Relaxed structures from a DFT study of C2H4 adsorbed on hydroxylated wurtzite ZnO(10-10), with 3.0 terminal OH, 3.0 bridging OH and 3.0 H2O per nm²

They can include metastable forms and reference structures, such as a clean host or a free molecule. Learned potentials proposed many of the starting structures, and made any amorphous part.

A slab (C2H36O80Zn64), relaxed in r2SCAN+rVV10 with the first 88 atoms held:
182
Lattice="12.9027 0 0 0 10.3924 0 0 0 35" pbc="T T F"
H 1.854 4.167 5.003
H 8.318 4.17 5.008
H 1.847 9.373 5
H 8.319 9.37 5.009
H 6.069 4.037 5.57
H 12.515 4.037 5.569
H 6.075 9.238 5.571
H 12.517 9.236 5.568
O 1.286 4.003 5.761
O 5.088 4.026 5.765
O 7.744 4.007 5.762
O 11.533 4.026 5.764
O 1.282 9.206 5.76
O 5.092 9.226 5.764
O 7.747 9.205 5.763
O 11.533 9.224 5.76
H 4.942 3.122 6.176
H 11.389 3.121 6.174
H 4.946 8.321 6.171
H 11.388 8.32 6.169
H 1.544 2.453 6.562
H 7.999 2.456 6.565
H 1.546 7.647 6.561
H 8.002 7.651 6.565
O 4.84 1.925 7.349
O 11.291 1.925 7.347
Zn 1.596 5.087 7.326
Zn 8.048 5.091 7.327
O 4.841 7.121 7.347
O 11.292 7.121 7.347
Zn 1.595 10.286 7.326
Zn 8.048 10.287 7.33
Zn 4.858 0.016 7.388
Zn 11.307 0.016 7.384
O 1.598 1.899 7.387
O 8.049 1.902 7.389
Zn 4.857 5.213 7.388
Zn 11.308 5.212 7.388
O 1.599 7.095 7.386
O 8.051 7.097 7.39
Zn 3.285 2.573 8.286
Zn 6.37 2.577 8.334
Zn 9.738 2.574 8.288
Zn 12.822 2.575 8.333
O 3.223 4.545 8.29
O 9.675 4.546 8.292
Zn 3.287 7.769 8.285
Zn 6.372 7.772 8.333
Zn 9.739 7.77 8.288
Zn 12.823 7.772 8.332
O 3.223 9.742 8.289
O 9.676 9.742 8.292
O 0.008 4.541 8.365
O 6.46 4.542 8.366
O 0.007 9.737 8.365
O 6.46 9.737 8.367
O 3.217 1.942 10.145
O 9.669 1.943 10.146
O 3.217 7.139 10.144
O 9.669 7.139 10.147
O 0 1.941 10.18
O 6.451 1.942 10.181
Zn 0.002 5.164 10.217
Zn 3.221 5.161 10.169
Zn 6.453 5.164 10.218
Zn 9.673 5.161 10.171
O 0 7.138 10.18
O 6.451 7.138 10.181
Zn 0.001 10.359 10.217
Zn 3.221 10.357 10.169
Zn 6.452 10.36 10.218
Zn 9.673 10.357 10.171
Zn 1.617 2.58 11.08
Zn 4.825 2.575 11.082
Zn 8.068 2.58 11.08
Zn 11.278 2.576 11.082
O 1.624 4.546 11.136
O 4.824 4.545 11.131
O 8.075 4.546 11.136
O 11.277 4.545 11.132
Zn 1.617 7.777 11.079
Zn 4.826 7.771 11.081
Zn 8.068 7.777 11.08
Zn 11.279 7.772 11.082
O 1.623 9.742 11.136
O 4.824 9.74 11.131
O 8.075 9.743 11.136
O 11.276 9.74 11.132
O 1.599 1.963 12.952
O 4.844 1.959 12.957
O 8.047 1.962 12.952
O 11.294 1.958 12.954
Zn 1.608 5.19 12.989
Zn 4.84 5.184 12.983
Zn 8.058 5.19 12.989
Zn 11.293 5.184 12.983
O 1.597 7.159 12.951
O 4.842 7.156 12.956
O 8.047 7.159 12.953
O 11.293 7.156 12.957
Zn 1.608 10.386 12.988
Zn 4.842 10.379 12.984
Zn 8.059 10.385 12.99
Zn 11.29 10.378 12.985
Zn 3.218 2.583 13.875
Zn 6.45 2.578 13.92
Zn 9.668 2.582 13.873
Zn 12.9 2.58 13.912
O 0.002 4.557 13.927
O 3.222 4.556 13.903
O 6.452 4.556 13.926
O 9.673 4.555 13.898
Zn 3.217 7.779 13.875
Zn 6.448 7.777 13.917
Zn 9.667 7.779 13.877
Zn 12.9 7.776 13.915
O 0.002 9.753 13.925
O 3.221 9.752 13.902
O 6.453 9.755 13.932
O 9.671 9.751 13.905
O 3.211 1.961 15.724
O 9.665 1.958 15.717
Zn 3.3 5.189 15.749
Zn 9.752 5.187 15.743
O 3.209 7.154 15.722
O 9.659 7.152 15.725
Zn 3.3 10.388 15.747
O 6.449 1.966 15.8
O 12.897 1.964 15.788
Zn 6.382 5.185 15.783
Zn 12.834 5.186 15.786
O 6.443 7.157 15.793
O 12.896 7.158 15.791
Zn 6.386 10.385 15.793
Zn 9.748 10.386 15.753
Zn 12.833 10.383 15.783
Zn 4.816 2.628 16.705
Zn 11.266 2.63 16.697
O 1.619 4.515 16.692
O 4.832 4.54 16.739
O 8.071 4.511 16.683
O 11.282 4.54 16.733
Zn 4.812 7.832 16.696
Zn 11.264 7.826 16.698
O 1.618 9.71 16.688
O 4.831 9.739 16.733
O 8.069 9.705 16.698
O 11.285 9.734 16.73
Zn 1.618 2.508 16.754
Zn 8.08 2.505 16.77
Zn 1.619 7.704 16.756
Zn 8.069 7.702 16.762
H 1.667 5.069 17.516
H 8.123 5.077 17.501
H 1.665 10.266 17.511
H 8.12 10.26 17.524
H 4.718 0.542 17.92
H 11.198 0.545 17.914
H 4.715 5.746 17.904
H 11.178 5.733 17.903
O 1.911 1.424 18.321
O 4.559 1.445 18.325
O 8.41 1.399 18.311
O 11.043 1.448 18.32
O 1.923 6.624 18.324
O 4.575 6.648 18.32
O 8.368 6.599 18.318
O 11.032 6.635 18.32
H 10.051 1.45 18.492
H 3.574 1.453 18.508
H 10.051 6.647 18.514
H 3.593 6.663 18.515
H 6.259 4.267 18.913
H 1.329 1.583 19.069
H 7.9 1.677 19.08
H 7.782 6.74 19.068
H 1.349 6.788 19.076
C 6.504 3.812 19.869
H 8.536 4.382 19.864
H 5.693 3.305 20.378
C 7.727 3.874 20.38
H 7.968 3.426 21.338

A slab (C2H36O80Zn64), relaxed in r2SCAN+rVV10 with the first 88 atoms held:
182
Lattice="12.9027 0 0 0 10.3924 0 0 0 35" pbc="T T F"
H 1.854 4.167 5.003
H 8.318 4.17 5.008
H 1.847 9.373 5
H 8.319 9.37 5.009
H 6.069 4.037 5.57
H 12.515 4.037 5.569
H 6.075 9.238 5.571
H 12.517 9.236 5.568
O 1.286 4.003 5.761
O 5.088 4.026 5.765
O 7.744 4.007 5.762
O 11.533 4.026 5.764
O 1.282 9.206 5.76
O 5.092 9.226 5.764
O 7.747 9.205 5.763
O 11.533 9.224 5.76
H 4.942 3.122 6.176
H 11.389 3.121 6.174
H 4.946 8.321 6.171
H 11.388 8.32 6.169
H 1.544 2.453 6.562
H 7.999 2.456 6.565
H 1.546 7.647 6.561
H 8.002 7.651 6.565
O 4.84 1.925 7.349
O 11.291 1.925 7.347
Zn 1.596 5.087 7.326
Zn 8.048 5.091 7.327
O 4.841 7.121 7.347
O 11.292 7.121 7.347
Zn 1.595 10.286 7.326
Zn 8.048 10.287 7.33
Zn 4.858 0.016 7.388
Zn 11.307 0.016 7.384
O 1.598 1.899 7.387
O 8.049 1.902 7.389
Zn 4.857 5.213 7.388
Zn 11.308 5.212 7.388
O 1.599 7.095 7.386
O 8.051 7.097 7.39
Zn 3.285 2.573 8.286
Zn 6.37 2.577 8.334
Zn 9.738 2.574 8.288
Zn 12.822 2.575 8.333
O 3.223 4.545 8.29
O 9.675 4.546 8.292
Zn 3.287 7.769 8.285
Zn 6.372 7.772 8.333
Zn 9.739 7.77 8.288
Zn 12.823 7.772 8.332
O 3.223 9.742 8.289
O 9.676 9.742 8.292
O 0.008 4.541 8.365
O 6.46 4.542 8.366
O 0.007 9.737 8.365
O 6.46 9.737 8.367
O 3.217 1.942 10.145
O 9.669 1.943 10.146
O 3.217 7.139 10.144
O 9.669 7.139 10.147
O 0 1.941 10.18
O 6.451 1.942 10.181
Zn 0.002 5.164 10.217
Zn 3.221 5.161 10.169
Zn 6.453 5.164 10.218
Zn 9.673 5.161 10.171
O 0 7.138 10.18
O 6.451 7.138 10.181
Zn 0.001 10.359 10.217
Zn 3.221 10.357 10.169
Zn 6.452 10.36 10.218
Zn 9.673 10.357 10.171
Zn 1.617 2.58 11.08
Zn 4.825 2.575 11.082
Zn 8.068 2.58 11.08
Zn 11.278 2.576 11.082
O 1.624 4.546 11.136
O 4.824 4.545 11.131
O 8.075 4.546 11.136
O 11.277 4.545 11.132
Zn 1.617 7.777 11.079
Zn 4.826 7.771 11.081
Zn 8.068 7.777 11.08
Zn 11.279 7.772 11.082
O 1.623 9.742 11.136
O 4.824 9.74 11.131
O 8.075 9.743 11.136
O 11.276 9.74 11.132
O 1.595 1.962 12.952
O 4.841 1.958 12.954
O 8.049 1.963 12.951
O 11.296 1.96 12.957
Zn 1.606 5.191 12.989
Zn 4.84 5.184 12.983
Zn 8.06 5.19 12.989
Zn 11.293 5.184 12.984
O 1.596 7.16 12.952
O 4.841 7.156 12.956
O 8.049 7.159 12.952
O 11.295 7.156 12.957
Zn 1.607 10.386 12.99
Zn 4.838 10.378 12.984
Zn 8.059 10.387 12.989
Zn 11.294 10.38 12.985
Zn -0.001 2.579 13.92
Zn 3.216 2.583 13.873
Zn 6.447 2.581 13.911
Zn 9.669 2.584 13.873
O 0.001 4.558 13.931
O 3.22 4.556 13.9
O 6.453 4.558 13.926
O 9.674 4.557 13.905
Zn 3.216 7.78 13.876
Zn 6.448 7.776 13.914
Zn 9.669 7.779 13.875
Zn 12.9 7.778 13.918
O 0.002 9.756 13.933
O 3.22 9.752 13.905
O 6.453 9.753 13.924
O 9.673 9.752 13.901
O 3.212 1.961 15.717
O 9.658 1.96 15.721
Zn 3.3 5.189 15.746
O 3.208 7.154 15.723
O 9.663 7.155 15.723
Zn 9.749 10.387 15.746
O 6.444 1.964 15.786
O 12.9 1.968 15.8
Zn 6.381 5.187 15.785
Zn 9.753 5.191 15.751
Zn 12.833 5.187 15.789
O 6.445 7.159 15.791
O 12.896 7.16 15.794
Zn 3.298 10.39 15.752
Zn 6.38 10.384 15.782
Zn 12.836 10.387 15.794
Zn 4.814 2.632 16.699
Zn 11.262 2.627 16.698
O 1.619 4.515 16.691
O 4.831 4.542 16.733
O 8.07 4.516 16.691
O 11.284 4.539 16.743
Zn 4.813 7.828 16.697
Zn 11.265 7.834 16.698
O 1.618 9.712 16.697
O 4.833 9.735 16.729
O 8.068 9.71 16.687
O 11.28 9.743 16.735
Zn 1.628 2.506 16.771
Zn 8.066 2.51 16.751
Zn 1.621 7.707 16.758
Zn 8.071 7.703 16.757
H 1.666 5.066 17.515
H 8.119 5.071 17.515
H 1.671 10.266 17.523
H 8.112 10.264 17.511
H 4.746 0.548 17.915
H 11.158 0.544 17.918
H 4.724 5.738 17.909
H 11.175 5.748 17.912
O 1.962 1.41 18.315
O 8.357 1.425 18.319
O 10.994 1.448 18.322
O 4.592 1.451 18.32
O 1.919 6.632 18.331
O 4.581 6.642 18.32
O 8.379 6.623 18.324
O 11.032 6.651 18.323
H 3.601 1.455 18.496
H 10.005 1.454 18.496
H 3.6 6.659 18.517
H 10.049 6.663 18.518
H 12.527 3.975 18.991
H 7.781 1.591 19.07
H 1.437 1.679 19.078
H 1.343 6.822 19.077
H 7.804 6.785 19.077
C 0.281 3.806 19.84
H 1.126 4.479 19.945
H 12.112 2.16 20.59
C 0.051 2.831 20.712
H 0.698 2.675 21.568

A slab (C2H36O80Zn64), relaxed in r2SCAN+rVV10 with the first 88 atoms held:
182
Lattice="12.9027 0 0 0 10.3924 0 0 0 35" pbc="T T F"
H 1.854 4.167 5.003
H 8.318 4.17 5.008
H 1.847 9.373 5
H 8.319 9.37 5.009
H 6.069 4.037 5.57
H 12.515 4.037 5.569
H 6.075 9.238 5.571
H 12.517 9.236 5.568
O 1.286 4.003 5.761
O 5.088 4.026 5.765
O 7.744 4.007 5.762
O 11.533 4.026 5.764
O 1.282 9.206 5.76
O 5.092 9.226 5.764
O 7.747 9.205 5.763
O 11.533 9.224 5.76
H 4.942 3.122 6.176
H 11.389 3.121 6.174
H 4.946 8.321 6.171
H 11.388 8.32 6.169
H 1.544 2.453 6.562
H 7.999 2.456 6.565
H 1.546 7.647 6.561
H 8.002 7.651 6.565
O 4.84 1.925 7.349
O 11.291 1.925 7.347
Zn 1.596 5.087 7.326
Zn 8.048 5.091 7.327
O 4.841 7.121 7.347
O 11.292 7.121 7.347
Zn 1.595 10.286 7.326
Zn 8.048 10.287 7.33
Zn 4.858 0.016 7.388
Zn 11.307 0.016 7.384
O 1.598 1.899 7.387
O 8.049 1.902 7.389
Zn 4.857 5.213 7.388
Zn 11.308 5.212 7.388
O 1.599 7.095 7.386
O 8.051 7.097 7.39
Zn 3.285 2.573 8.286
Zn 6.37 2.577 8.334
Zn 9.738 2.574 8.288
Zn 12.822 2.575 8.333
O 3.223 4.545 8.29
O 9.675 4.546 8.292
Zn 3.287 7.769 8.285
Zn 6.372 7.772 8.333
Zn 9.739 7.77 8.288
Zn 12.823 7.772 8.332
O 3.223 9.742 8.289
O 9.676 9.742 8.292
O 0.008 4.541 8.365
O 6.46 4.542 8.366
O 0.007 9.737 8.365
O 6.46 9.737 8.367
O 3.217 1.942 10.145
O 9.669 1.943 10.146
O 3.217 7.139 10.144
O 9.669 7.139 10.147
O 0 1.941 10.18
O 6.451 1.942 10.181
Zn 0.002 5.164 10.217
Zn 3.221 5.161 10.169
Zn 6.453 5.164 10.218
Zn 9.673 5.161 10.171
O 0 7.138 10.18
O 6.451 7.138 10.181
Zn 0.001 10.359 10.217
Zn 3.221 10.357 10.169
Zn 6.452 10.36 10.218
Zn 9.673 10.357 10.171
Zn 1.617 2.58 11.08
Zn 4.825 2.575 11.082
Zn 8.068 2.58 11.08
Zn 11.278 2.576 11.082
O 1.624 4.546 11.136
O 4.824 4.545 11.131
O 8.075 4.546 11.136
O 11.277 4.545 11.132
Zn 1.617 7.777 11.079
Zn 4.826 7.771 11.081
Zn 8.068 7.777 11.08
Zn 11.279 7.772 11.082
O 1.623 9.742 11.136
O 4.824 9.74 11.131
O 8.075 9.743 11.136
O 11.276 9.74 11.132
O 1.598 1.962 12.952
O 4.842 1.96 12.957
O 8.047 1.963 12.953
O 11.293 1.96 12.957
Zn 1.608 5.191 12.988
Zn 4.842 5.183 12.984
Zn 8.059 5.189 12.99
Zn 11.291 5.182 12.985
O 1.6 7.16 12.951
O 4.844 7.156 12.957
O 8.047 7.158 12.952
O 11.295 7.154 12.954
Zn 1.608 10.386 12.989
Zn 4.84 10.38 12.983
Zn 8.058 10.386 12.989
Zn 11.293 10.38 12.983
Zn 3.217 2.584 13.875
Zn 6.448 2.582 13.917
Zn 9.667 2.583 13.877
Zn 12.9 2.58 13.914
O 0.003 4.557 13.925
O 3.222 4.557 13.903
O 6.453 4.559 13.932
O 9.672 4.555 13.905
Zn 3.219 7.779 13.875
Zn 6.45 7.774 13.92
Zn 9.668 7.778 13.873
Zn 12.9 7.776 13.912
O 0.002 9.754 13.927
O 3.222 9.752 13.903
O 6.452 9.753 13.927
O 9.673 9.751 13.898
O 3.209 1.959 15.723
O 9.659 1.956 15.725
Zn 3.3 5.194 15.748
O 3.212 7.159 15.725
O 9.665 7.155 15.717
Zn 3.3 10.387 15.748
Zn 9.752 10.384 15.743
O 6.443 1.962 15.794
O 12.896 1.962 15.791
Zn 6.386 5.19 15.793
Zn 9.749 5.191 15.753
Zn 12.833 5.188 15.783
O 6.449 7.164 15.8
O 12.898 7.161 15.788
Zn 6.382 10.382 15.784
Zn 12.833 10.383 15.786
Zn 4.812 2.638 16.697
Zn 11.264 2.631 16.697
O 1.619 4.515 16.688
O 4.831 4.546 16.735
O 8.069 4.51 16.696
O 11.285 4.538 16.73
Zn 4.817 7.826 16.706
Zn 11.266 7.827 16.697
O 1.619 9.712 16.692
O 4.832 9.739 16.739
O 8.071 9.708 16.683
O 11.282 9.737 16.734
Zn 1.619 2.509 16.756
Zn 8.069 2.506 16.761
Zn 1.619 7.705 16.755
Zn 8.081 7.702 16.77
H 1.665 5.07 17.512
H 8.12 5.064 17.523
H 1.667 10.268 17.515
H 8.123 10.271 17.502
H 11.178 0.539 17.904
H 4.711 0.552 17.902
H 4.719 5.741 17.921
H 11.199 5.742 17.914
O 1.921 1.428 18.324
O 8.369 1.409 18.321
O 11.032 1.441 18.32
O 4.572 1.453 18.319
O 1.913 6.622 18.322
O 4.56 6.644 18.327
O 8.409 6.595 18.31
O 11.043 6.645 18.32
H 3.589 1.469 18.515
H 10.052 1.454 18.514
H 10.052 6.647 18.492
H 3.575 6.651 18.509
H 6.235 9.489 18.931
H 1.345 1.592 19.076
H 7.786 1.553 19.071
H 1.333 6.782 19.071
H 7.899 6.872 19.078
H 8.528 9.621 19.842
C 6.508 9.009 19.866
H 5.719 8.466 20.372
C 7.74 9.081 20.357
H 8.007 8.604 21.293

A slab (C2H36O80Zn64), relaxed in r2SCAN+rVV10 with the first 88 atoms held:
182
Lattice="12.9027 0 0 0 10.3924 0 0 0 35" pbc="T T F"
H 1.854 4.167 5.003
H 8.318 4.17 5.008
H 1.847 9.373 5
H 8.319 9.37 5.009
H 6.069 4.037 5.57
H 12.515 4.037 5.569
H 6.075 9.238 5.571
H 12.517 9.236 5.568
O 1.286 4.003 5.761
O 5.088 4.026 5.765
O 7.744 4.007 5.762
O 11.533 4.026 5.764
O 1.282 9.206 5.76
O 5.092 9.226 5.764
O 7.747 9.205 5.763
O 11.533 9.224 5.76
H 4.942 3.122 6.176
H 11.389 3.121 6.174
H 4.946 8.321 6.171
H 11.388 8.32 6.169
H 1.544 2.453 6.562
H 7.999 2.456 6.565
H 1.546 7.647 6.561
H 8.002 7.651 6.565
O 4.84 1.925 7.349
O 11.291 1.925 7.347
Zn 1.596 5.087 7.326
Zn 8.048 5.091 7.327
O 4.841 7.121 7.347
O 11.292 7.121 7.347
Zn 1.595 10.286 7.326
Zn 8.048 10.287 7.33
Zn 4.858 0.016 7.388
Zn 11.307 0.016 7.384
O 1.598 1.899 7.387
O 8.049 1.902 7.389
Zn 4.857 5.213 7.388
Zn 11.308 5.212 7.388
O 1.599 7.095 7.386
O 8.051 7.097 7.39
Zn 3.285 2.573 8.286
Zn 6.37 2.577 8.334
Zn 9.738 2.574 8.288
Zn 12.822 2.575 8.333
O 3.223 4.545 8.29
O 9.675 4.546 8.292
Zn 3.287 7.769 8.285
Zn 6.372 7.772 8.333
Zn 9.739 7.77 8.288
Zn 12.823 7.772 8.332
O 3.223 9.742 8.289
O 9.676 9.742 8.292
O 0.008 4.541 8.365
O 6.46 4.542 8.366
O 0.007 9.737 8.365
O 6.46 9.737 8.367
O 3.217 1.942 10.145
O 9.669 1.943 10.146
O 3.217 7.139 10.144
O 9.669 7.139 10.147
O 0 1.941 10.18
O 6.451 1.942 10.181
Zn 0.002 5.164 10.217
Zn 3.221 5.161 10.169
Zn 6.453 5.164 10.218
Zn 9.673 5.161 10.171
O 0 7.138 10.18
O 6.451 7.138 10.181
Zn 0.001 10.359 10.217
Zn 3.221 10.357 10.169
Zn 6.452 10.36 10.218
Zn 9.673 10.357 10.171
Zn 1.617 2.58 11.08
Zn 4.825 2.575 11.082
Zn 8.068 2.58 11.08
Zn 11.278 2.576 11.082
O 1.624 4.546 11.136
O 4.824 4.545 11.131
O 8.075 4.546 11.136
O 11.277 4.545 11.132
Zn 1.617 7.777 11.079
Zn 4.826 7.771 11.081
Zn 8.068 7.777 11.08
Zn 11.279 7.772 11.082
O 1.623 9.742 11.136
O 4.824 9.74 11.131
O 8.075 9.743 11.136
O 11.276 9.74 11.132
O 1.6 1.962 12.953
O 4.844 1.958 12.952
O 8.051 1.963 12.951
O 11.291 1.959 12.952
Zn 1.605 5.193 12.989
Zn 4.838 5.194 12.978
Zn 8.066 5.194 12.985
Zn 11.3 5.187 12.985
O 1.602 7.159 12.955
O 4.822 7.165 12.969
O 8.047 7.162 12.954
O 11.3 7.157 12.959
Zn 1.611 10.382 12.992
Zn 4.839 10.377 12.981
Zn 8.06 10.387 12.989
Zn 11.29 10.379 12.981
Zn 3.221 2.595 13.863
Zn 6.45 2.576 13.909
Zn 9.669 2.584 13.874
Zn 12.897 2.586 13.903
O 0.005 4.563 13.941
O 3.223 4.568 13.908
O 6.454 4.555 13.909
O 9.677 4.557 13.901
Zn 0.007 7.769 13.934
Zn 3.196 7.769 13.926
Zn 6.441 7.785 13.904
Zn 9.674 7.78 13.874
O 3.227 9.741 13.897
O 12.9 9.747 13.911
O 6.453 9.761 13.93
O 9.671 9.752 13.903
O 3.239 1.961 15.705
O 9.661 1.96 15.722
Zn 9.76 5.195 15.744
O 9.665 7.159 15.724
Zn 3.317 10.383 15.737
Zn 9.751 10.386 15.748
O 6.451 1.969 15.791
O 12.874 1.954 15.77
Zn 3.288 5.21 15.751
Zn 6.401 5.195 15.753
Zn 12.843 5.207 15.803
O 0.019 7.168 15.809
O 3.154 7.169 15.801
O 6.428 7.166 15.78
Zn 6.383 10.387 15.79
Zn 12.822 10.366 15.769
O 1.627 9.785 16.628
Zn 1.615 2.457 16.692
Zn 4.821 2.64 16.687
Zn 11.264 2.637 16.691
O 1.626 4.476 16.662
O 8.071 4.518 16.679
O 11.287 4.546 16.743
O 4.844 4.556 16.717
Zn 8.063 7.705 16.739
Zn 4.796 7.835 16.703
Zn 11.282 7.824 16.706
O 8.069 9.712 16.691
O 11.277 9.736 16.738
Zn 8.076 2.512 16.758
O 4.839 9.743 16.752
Zn 1.596 7.701 16.948
H 8.112 5.085 17.497
H 1.671 10.294 17.47
H 8.122 10.261 17.516
H 1.77 4.8 17.584
H 4.885 5.661 17.791
H 11.188 0.542 17.899
H 4.722 0.564 17.921
H 11.131 5.734 17.904
O 8.387 1.435 18.326
O 11.048 1.445 18.317
O 4.583 1.471 18.327
O 4.833 6.558 18.295
O 8.336 6.613 18.308
O 10.983 6.635 18.322
O 1.947 1.546 18.354
H 3.602 1.498 18.528
H 10.067 1.46 18.515
H 9.999 6.653 18.506
H 3.978 6.48 18.751
C 1.426 7.629 18.935
H 1.285 1.63 19.046
H 7.714 6.754 19.026
H 7.812 1.597 19.078
O 2.327 5.399 19.111
H 0.521 8.213 19.14
H 0.304 5.853 19.402
H 2.258 8.192 19.377
C 1.28 6.299 19.615
H 2.396 4.638 19.7
H 1.407 6.352 20.703
